Relaxed structures from a DFT study of the reaction InCH3(g) → InCH3* (adsorption of a growth species) on H-covered GaP(001)-2×2; one H on each dimer

They can include metastable forms, forms that only their symmetry keeps from distorting, and reference structures, such as a clean host or a free molecule. Many lattices were held, and may come from another functional. Learned potentials proposed many of the starting structures, and made any amorphous part.

A slab (1 C, 24 Ga, 19 H, 1 In and 32 P atoms), relaxed in r2SCAN+rVV10 with the first 28 atoms held:
77
Lattice="10.8736 0 0 0 10.8736 0 0 0 25" pbc="T T F"
H 0.59 0.59 6
H 6.027 0.59 6
H 2.128 2.128 6
H 7.565 2.128 6
H 4.846 4.846 6
H 10.283 4.846 6
H 0.59 6.027 6
H 6.027 6.027 6
H 2.128 7.565 6
H 7.565 7.565 6
H 4.846 10.283 6
H 10.283 10.283 6
P 1.359 1.359 6.929
P 6.796 1.359 6.929
P 4.078 4.078 6.929
P 9.514 4.078 6.929
P 1.359 6.796 6.929
P 6.796 6.796 6.929
P 4.078 9.514 6.929
P 9.514 9.514 6.929
Ga 2.718 0 8.288
Ga 8.155 0 8.288
Ga 0 2.718 8.288
Ga 5.437 2.718 8.288
Ga 2.718 5.437 8.288
Ga 8.155 5.437 8.288
Ga 0 8.155 8.288
Ga 5.437 8.155 8.288
P 9.466 1.434 9.648
P 6.869 4.031 9.641
P 1.353 4.109 9.642
P 4.028 6.869 9.648
P 1.429 9.468 9.643
P 6.792 9.544 9.642
P 4.114 1.348 9.653
P 9.553 6.784 9.654
Ga 0.033 0.03 10.846
Ga 5.464 5.458 10.84
Ga 2.763 2.769 10.902
Ga 8.208 8.208 10.901
Ga 5.479 0.018 11.121
Ga 0.037 5.45 11.127
Ga 8.216 2.791 11.163
Ga 2.768 8.218 11.163
P 6.824 6.823 12.143
P 1.376 1.402 12.156
P 4.125 4.124 12.169
P 9.563 9.568 12.173
P 6.847 1.401 12.561
P 9.573 4.12 12.613
P 1.406 6.82 12.575
P 4.125 9.558 12.593
Ga 8.422 0.008 13.732
Ga 2.696 0.257 13.711
Ga 5.277 2.807 13.711
Ga 2.976 5.404 13.745
Ga 8.116 5.672 13.72
Ga 5.532 7.971 13.72
Ga 10.738 8.269 13.711
Ga 0.115 2.552 13.787
P 7.434 8.969 14.822
P 2.068 3.46 14.87
P 6.192 4.743 14.852
P 0.785 10.178 14.85
P 3.637 1.888 15.135
P 8.997 7.402 15.09
P 10.087 0.867 15.187
P 4.637 6.321 15.168
H 9.243 3.818 15.828
H 10.598 4.967 15.923
H 1.76 3.773 16.209
H 6.508 4.391 16.188
H 7.117 9.248 16.174
H 1.126 9.832 16.179
C 9.823 4.456 16.506
H 10.305 3.799 17.238
In 8.475 5.997 17.549

A slab (1 C, 24 Ga, 19 H, 1 In and 32 P atoms), relaxed in r2SCAN+rVV10 with the first 28 atoms held:
77
Lattice="10.8736 0 0 0 10.8736 0 0 0 25" pbc="T T F"
H 0.59 0.59 6
H 6.027 0.59 6
H 2.128 2.128 6
H 7.565 2.128 6
H 4.846 4.846 6
H 10.283 4.846 6
H 0.59 6.027 6
H 6.027 6.027 6
H 2.128 7.565 6
H 7.565 7.565 6
H 4.846 10.283 6
H 10.283 10.283 6
P 1.359 1.359 6.929
P 6.796 1.359 6.929
P 4.078 4.078 6.929
P 9.514 4.078 6.929
P 1.359 6.796 6.929
P 6.796 6.796 6.929
P 4.078 9.514 6.929
P 9.514 9.514 6.929
Ga 2.718 0 8.288
Ga 8.155 0 8.288
Ga 0 2.718 8.288
Ga 5.437 2.718 8.288
Ga 2.718 5.437 8.288
Ga 8.155 5.437 8.288
Ga 0 8.155 8.288
Ga 5.437 8.155 8.288
P 9.466 1.432 9.65
P 6.866 4.032 9.645
P 1.352 4.112 9.643
P 4.033 6.862 9.647
P 1.43 9.468 9.639
P 6.791 9.547 9.641
P 4.114 1.351 9.654
P 9.548 6.788 9.655
Ga 0.028 0.02 10.844
Ga 2.772 2.781 10.9
Ga 5.471 5.463 10.856
Ga 8.2 8.21 10.907
Ga 5.476 0.018 11.121
Ga 0.036 5.457 11.125
Ga 2.776 8.22 11.147
Ga 8.205 2.782 11.164
P 1.385 1.397 12.14
P 4.127 4.128 12.187
P 6.812 6.843 12.161
P 9.561 9.564 12.178
P 6.846 1.387 12.577
P 9.556 4.124 12.601
P 1.406 6.84 12.559
P 4.134 9.548 12.584
Ga 2.69 0.226 13.686
Ga 0.097 2.54 13.728
Ga 5.305 2.826 13.724
Ga 2.975 5.445 13.736
Ga 8.128 5.701 13.722
Ga 10.713 8.246 13.719
Ga 5.548 8.004 13.778
Ga 8.409 10.844 13.754
P 1.999 3.531 14.836
P 0.775 10.178 14.849
P 6.208 4.758 14.864
P 7.492 8.908 14.878
P 3.59 1.921 15.089
P 9.066 7.334 15.145
P 10.086 0.882 15.169
P 4.634 6.327 15.184
H 1.683 3.819 16.184
H 6.551 4.428 16.196
H 7.166 9.226 16.214
H 1.108 9.846 16.184
In 4.183 10.618 16.701
H 1.884 0.69 18.04
C 2.689 0.011 18.334
H 2.256 9.922 18.621
H 3.192 0.429 19.212

A slab (1 C, 24 Ga, 19 H, 1 In and 32 P atoms), relaxed in r2SCAN+rVV10 with the first 28 atoms held:
77
Lattice="10.8736 0 0 0 10.8736 0 0 0 25" pbc="T T F"
H 0.59 0.59 6
H 6.027 0.59 6
H 2.128 2.128 6
H 7.565 2.128 6
H 4.846 4.846 6
H 10.283 4.846 6
H 0.59 6.027 6
H 6.027 6.027 6
H 2.128 7.565 6
H 7.565 7.565 6
H 4.846 10.283 6
H 10.283 10.283 6
P 1.359 1.359 6.929
P 6.796 1.359 6.929
P 4.078 4.078 6.929
P 9.514 4.078 6.929
P 1.359 6.796 6.929
P 6.796 6.796 6.929
P 4.078 9.514 6.929
P 9.514 9.514 6.929
Ga 2.718 0 8.288
Ga 8.155 0 8.288
Ga 0 2.718 8.288
Ga 5.437 2.718 8.288
Ga 2.718 5.437 8.288
Ga 8.155 5.437 8.288
Ga 0 8.155 8.288
Ga 5.437 8.155 8.288
P 4.106 1.354 9.647
P 6.866 4.032 9.64
P 1.355 4.109 9.645
P 9.551 6.787 9.65
P 1.43 9.467 9.643
P 6.791 9.545 9.639
P 9.466 1.434 9.652
P 4.029 6.868 9.654
Ga 0.031 0.025 10.846
Ga 2.773 2.78 10.911
Ga 5.464 5.454 10.851
Ga 8.206 8.21 10.899
Ga 5.472 0.027 11.105
Ga 0.036 5.457 11.12
Ga 8.203 2.788 11.162
Ga 2.769 8.222 11.168
P 6.83 6.822 12.143
P 1.394 1.387 12.152
P 4.144 4.112 12.194
P 9.567 9.56 12.178
P 6.818 1.403 12.552
P 9.556 4.136 12.603
P 1.397 6.826 12.569
P 4.135 9.57 12.589
Ga 2.714 0.261 13.73
Ga 0.117 2.572 13.715
Ga 2.978 5.425 13.728
Ga 8.115 5.695 13.745
Ga 5.539 7.979 13.712
Ga 10.711 8.246 13.731
Ga 8.37 10.862 13.7
Ga 5.298 2.819 13.782
P 7.461 8.925 14.839
P 0.819 10.15 14.847
P 2.04 3.488 14.852
P 6.192 4.772 14.885
P 10.081 0.873 15.1
P 3.605 1.914 15.171
P 4.62 6.353 15.155
P 9.036 7.363 15.156
H 1.686 3.812 16.183
H 6.521 4.465 16.223
H 7.107 9.238 16.173
H 1.122 9.849 16.196
In 7.882 1.458 16.679
H 8.703 9.985 18.001
C 8.145 10.865 18.333
H 7.176 10.546 18.728
H 8.705 0.467 19.145

A slab (1 C, 24 Ga, 19 H, 1 In and 32 P atoms), relaxed in r2SCAN+rVV10 with the first 28 atoms held:
77
Lattice="10.8736 0 0 0 10.8736 0 0 0 25" pbc="T T F"
H 0.59 0.59 6
H 6.027 0.59 6
H 2.128 2.128 6
H 7.565 2.128 6
H 4.846 4.846 6
H 10.283 4.846 6
H 0.59 6.027 6
H 6.027 6.027 6
H 2.128 7.565 6
H 7.565 7.565 6
H 4.846 10.283 6
H 10.283 10.283 6
P 1.359 1.359 6.929
P 6.796 1.359 6.929
P 4.078 4.078 6.929
P 9.514 4.078 6.929
P 1.359 6.796 6.929
P 6.796 6.796 6.929
P 4.078 9.514 6.929
P 9.514 9.514 6.929
Ga 2.718 0 8.288
Ga 8.155 0 8.288
Ga 0 2.718 8.288
Ga 5.437 2.718 8.288
Ga 2.718 5.437 8.288
Ga 8.155 5.437 8.288
Ga 0 8.155 8.288
Ga 5.437 8.155 8.288
P 6.864 4.031 9.641
P 1.354 4.108 9.64
P 9.545 6.794 9.647
P 1.43 9.466 9.642
P 6.791 9.547 9.646
P 4.113 1.35 9.65
P 9.464 1.431 9.653
P 4.031 6.868 9.654
Ga 0.028 0.019 10.845
Ga 2.772 2.777 10.899
Ga 5.471 5.461 10.853
Ga 8.203 8.21 10.911
Ga 5.475 0.024 11.121
Ga 0.027 5.458 11.105
Ga 8.202 2.787 11.163
Ga 2.769 8.221 11.165
P 1.396 1.382 12.142
P 4.13 4.123 12.181
P 6.843 6.808 12.16
P 9.567 9.561 12.187
P 6.823 1.406 12.58
P 9.556 4.139 12.585
P 1.388 6.824 12.556
P 4.134 9.563 12.597
Ga 2.7 0.252 13.727
Ga 0.105 2.569 13.688
Ga 2.961 5.428 13.72
Ga 5.541 7.967 13.717
Ga 10.704 8.227 13.735
Ga 8.372 10.848 13.724
Ga 5.269 2.831 13.759
Ga 8.121 5.662 13.778
P 2.024 3.489 14.837
P 0.812 10.128 14.848
P 6.175 4.771 14.892
P 7.466 8.911 14.851
P 10.088 0.874 15.092
P 3.586 1.915 15.159
P 4.597 6.347 15.154
P 9.038 7.346 15.17
H 1.68 3.824 16.169
H 6.491 4.461 16.232
H 7.117 9.241 16.181
H 1.124 9.841 16.197
In 9.294 2.942 16.707
H 0.665 2.894 18.39
C 10.494 2.604 18.544
H 10.473 1.542 18.804
H 10.095 3.183 19.38

A slab (1 C, 24 Ga, 19 H, 1 In and 32 P atoms), relaxed in r2SCAN+rVV10 with the first 28 atoms held:
77
Lattice="10.8736 0 0 0 10.8736 0 0 0 25" pbc="T T F"
H 0.59 0.59 6
H 6.027 0.59 6
H 2.128 2.128 6
H 7.565 2.128 6
H 4.846 4.846 6
H 10.283 4.846 6
H 0.59 6.027 6
H 6.027 6.027 6
H 2.128 7.565 6
H 7.565 7.565 6
H 4.846 10.283 6
H 10.283 10.283 6
P 1.359 1.359 6.929
P 6.796 1.359 6.929
P 4.078 4.078 6.929
P 9.514 4.078 6.929
P 1.359 6.796 6.929
P 6.796 6.796 6.929
P 4.078 9.514 6.929
P 9.514 9.514 6.929
Ga 2.718 0 8.288
Ga 8.155 0 8.288
Ga 0 2.718 8.288
Ga 5.437 2.718 8.288
Ga 2.718 5.437 8.288
Ga 8.155 5.437 8.288
Ga 0 8.155 8.288
Ga 5.437 8.155 8.288
P 4.112 1.351 9.65
P 6.866 4.031 9.643
P 1.355 4.109 9.64
P 9.542 6.792 9.647
P 1.43 9.468 9.641
P 6.792 9.544 9.645
P 9.466 1.431 9.653
P 4.029 6.871 9.653
Ga 0.028 0.02 10.85
Ga 5.468 5.464 10.847
Ga 2.769 2.775 10.902
Ga 8.209 8.215 10.914
Ga 5.468 0.016 11.116
Ga 0.036 5.466 11.104
Ga 8.204 2.784 11.165
Ga 2.767 8.224 11.166
P 1.396 1.384 12.146
P 4.135 4.123 12.18
P 6.827 6.826 12.158
P 9.581 9.551 12.193
P 6.829 1.385 12.561
P 9.572 4.134 12.584
P 1.381 6.838 12.556
P 4.118 9.572 12.607
Ga 0.1 2.547 13.708
Ga 5.278 2.804 13.732
Ga 2.938 5.422 13.701
Ga 8.152 5.694 13.728
Ga 5.548 8.007 13.726
Ga 8.409 10.864 13.722
Ga 2.677 0.255 13.752
Ga 10.737 8.262 13.781
P 2.026 3.489 14.837
P 6.268 4.698 14.848
P 7.481 8.924 14.852
P 0.739 10.225 14.89
P 10.039 0.931 15.15
P 4.641 6.305 15.11
P 3.599 1.926 15.157
P 9.044 7.349 15.168
H 1.676 3.815 16.17
H 6.572 4.392 16.195
H 7.147 9.262 16.184
H 1.056 9.934 16.235
In 2.519 7.239 16.568
H 2.323 5.058 18.316
C 2.447 6.132 18.485
H 3.378 6.284 19.039
H 1.612 6.489 19.093

A slab (1 C, 24 Ga, 19 H, 1 In and 32 P atoms), relaxed in r2SCAN+rVV10 with the first 28 atoms held:
77
Lattice="10.8736 0 0 0 10.8736 0 0 0 25" pbc="T T F"
H 0.59 0.59 6
H 6.027 0.59 6
H 2.128 2.128 6
H 7.565 2.128 6
H 4.846 4.846 6
H 10.283 4.846 6
H 0.59 6.027 6
H 6.027 6.027 6
H 2.128 7.565 6
H 7.565 7.565 6
H 4.846 10.283 6
H 10.283 10.283 6
P 1.359 1.359 6.929
P 6.796 1.359 6.929
P 4.078 4.078 6.929
P 9.514 4.078 6.929
P 1.359 6.796 6.929
P 6.796 6.796 6.929
P 4.078 9.514 6.929
P 9.514 9.514 6.929
Ga 2.718 0 8.288
Ga 8.155 0 8.288
Ga 0 2.718 8.288
Ga 5.437 2.718 8.288
Ga 2.718 5.437 8.288
Ga 8.155 5.437 8.288
Ga 0 8.155 8.288
Ga 5.437 8.155 8.288
P 9.469 1.425 9.646
P 6.866 4.031 9.639
P 1.354 4.11 9.642
P 4.029 6.869 9.65
P 1.429 9.468 9.644
P 6.789 9.547 9.644
P 4.112 1.35 9.654
P 9.551 6.787 9.653
Ga 5.464 5.457 10.844
Ga 0.032 0.023 10.854
Ga 2.765 2.774 10.905
Ga 8.207 8.214 10.901
Ga 5.472 0.018 11.125
Ga 8.211 2.781 11.146
Ga 0.038 5.454 11.121
Ga 2.768 8.22 11.161
P 6.821 6.831 12.143
P 1.376 1.403 12.155
P 4.125 4.125 12.178
P 9.563 9.562 12.187
P 6.841 1.403 12.56
P 9.567 4.11 12.584
P 1.409 6.823 12.574
P 4.119 9.559 12.599
Ga 8.408 0.004 13.735
Ga 2.688 0.262 13.718
Ga 5.272 2.806 13.722
Ga 8.121 5.656 13.692
Ga 5.532 7.975 13.729
Ga 10.742 8.259 13.724
Ga 0.108 2.56 13.766
Ga 2.969 5.405 13.75
P 7.431 8.968 14.838
P 2.049 3.469 14.872
P 6.208 4.737 14.853
P 0.77 10.193 14.862
P 3.623 1.895 15.144
P 9.025 7.357 15.087
P 10.07 0.889 15.178
P 4.645 6.316 15.168
H 1.72 3.787 16.207
H 6.541 4.409 16.189
H 7.117 9.258 16.186
H 1.114 9.866 16.194
In 9.66 5.236 16.735
H 7.3 6.062 18.044
C 8.175 5.498 18.376
H 7.85 4.526 18.759
H 8.644 6.046 19.199

A slab (1 C, 24 Ga, 19 H, 1 In and 32 P atoms), relaxed in r2SCAN+rVV10 with the first 28 atoms held:
77
Lattice="10.8736 0 0 0 10.8736 0 0 0 25" pbc="T T F"
H 0.59 0.59 6
H 6.027 0.59 6
H 2.128 2.128 6
H 7.565 2.128 6
H 4.846 4.846 6
H 10.283 4.846 6
H 0.59 6.027 6
H 6.027 6.027 6
H 2.128 7.565 6
H 7.565 7.565 6
H 4.846 10.283 6
H 10.283 10.283 6
P 1.359 1.359 6.929
P 6.796 1.359 6.929
P 4.078 4.078 6.929
P 9.514 4.078 6.929
P 1.359 6.796 6.929
P 6.796 6.796 6.929
P 4.078 9.514 6.929
P 9.514 9.514 6.929
Ga 2.718 0 8.288
Ga 8.155 0 8.288
Ga 0 2.718 8.288
Ga 5.437 2.718 8.288
Ga 2.718 5.437 8.288
Ga 8.155 5.437 8.288
Ga 0 8.155 8.288
Ga 5.437 8.155 8.288
P 9.472 1.429 9.646
P 6.865 4.032 9.639
P 1.354 4.11 9.644
P 4.028 6.87 9.649
P 1.428 9.469 9.645
P 6.792 9.543 9.641
P 4.113 1.348 9.653
P 9.55 6.789 9.655
Ga 5.466 5.462 10.843
Ga 0.026 0.02 10.857
Ga 2.769 2.773 10.902
Ga 8.212 8.218 10.91
Ga 5.479 0.016 11.119
Ga 8.208 2.779 11.146
Ga 0.039 5.457 11.124
Ga 2.771 8.223 11.164
P 6.827 6.827 12.144
P 1.39 1.391 12.154
P 4.123 4.13 12.178
P 9.547 9.582 12.198
P 6.85 1.389 12.551
P 9.557 4.116 12.588
P 1.4 6.84 12.57
P 4.137 9.551 12.605
Ga 2.682 0.222 13.718
Ga 0.084 2.533 13.73
Ga 5.307 2.812 13.696
Ga 2.968 5.43 13.735
Ga 8.134 5.686 13.713
Ga 5.558 7.97 13.745
Ga 10.701 8.252 13.727
Ga 8.376 10.858 13.789
P 1.985 3.52 14.839
P 6.215 4.742 14.852
P 7.484 8.897 14.876
P 0.762 10.184 14.865
P 3.593 1.927 15.089
P 9.055 7.32 15.144
P 10.07 0.887 15.184
P 4.64 6.309 15.169
H 1.681 3.822 16.187
H 6.562 4.429 16.188
H 7.151 9.206 16.213
H 1.112 9.862 16.197
In 5.785 1.325 16.678
H 4.896 3.621 18.059
C 5.544 2.786 18.34
H 6.519 3.178 18.646
H 5.098 2.278 19.201

A slab (1 C, 24 Ga, 19 H, 1 In and 32 P atoms), relaxed in r2SCAN+rVV10 with the first 28 atoms held:
77
Lattice="10.8736 0 0 0 10.8736 0 0 0 25" pbc="T T F"
H 0.59 0.59 6
H 6.027 0.59 6
H 2.128 2.128 6
H 7.565 2.128 6
H 4.846 4.846 6
H 10.283 4.846 6
H 0.59 6.027 6
H 6.027 6.027 6
H 2.128 7.565 6
H 7.565 7.565 6
H 4.846 10.283 6
H 10.283 10.283 6
P 1.359 1.359 6.929
P 6.796 1.359 6.929
P 4.078 4.078 6.929
P 9.514 4.078 6.929
P 1.359 6.796 6.929
P 6.796 6.796 6.929
P 4.078 9.514 6.929
P 9.514 9.514 6.929
Ga 2.718 0 8.288
Ga 8.155 0 8.288
Ga 0 2.718 8.288
Ga 5.437 2.718 8.288
Ga 2.718 5.437 8.288
Ga 8.155 5.437 8.288
Ga 0 8.155 8.288
Ga 5.437 8.155 8.288
P 4.11 1.355 9.647
P 6.866 4.031 9.643
P 1.355 4.109 9.645
P 1.428 9.467 9.64
P 6.791 9.544 9.64
P 9.467 1.432 9.653
P 9.55 6.786 9.65
P 4.027 6.869 9.652
Ga 5.464 5.459 10.847
Ga 0.034 0.025 10.851
Ga 2.769 2.773 10.909
Ga 8.208 8.211 10.9
Ga 5.468 0.02 11.107
Ga 0.037 5.458 11.121
Ga 8.206 2.786 11.167
Ga 2.766 8.224 11.163
P 6.83 6.822 12.146
P 1.405 1.375 12.156
P 4.13 4.125 12.187
P 9.568 9.559 12.176
P 6.827 1.388 12.559
P 9.57 4.125 12.6
P 1.388 6.841 12.576
P 4.121 9.574 12.585
Ga 0.109 2.531 13.721
Ga 5.267 2.793 13.736
Ga 2.936 5.411 13.724
Ga 8.134 5.689 13.729
Ga 5.542 8.008 13.699
Ga 8.404 10.865 13.717
Ga 2.687 0.231 13.769
Ga 10.705 8.264 13.751
P 6.238 4.701 14.85
P 7.467 8.933 14.838
P 2.03 3.476 14.851
P 0.75 10.197 14.881
P 4.645 6.311 15.105
P 10.049 0.899 15.153
P 3.6 1.909 15.17
P 9.024 7.354 15.158
H 1.686 3.81 16.181
H 6.554 4.412 16.198
H 7.142 9.275 16.173
H 1.078 9.883 16.217
In 4.123 8.491 16.742
H 6.519 7.593 17.918
C 5.647 8.113 18.325
H 5.975 9.046 18.791
H 5.205 7.479 19.102
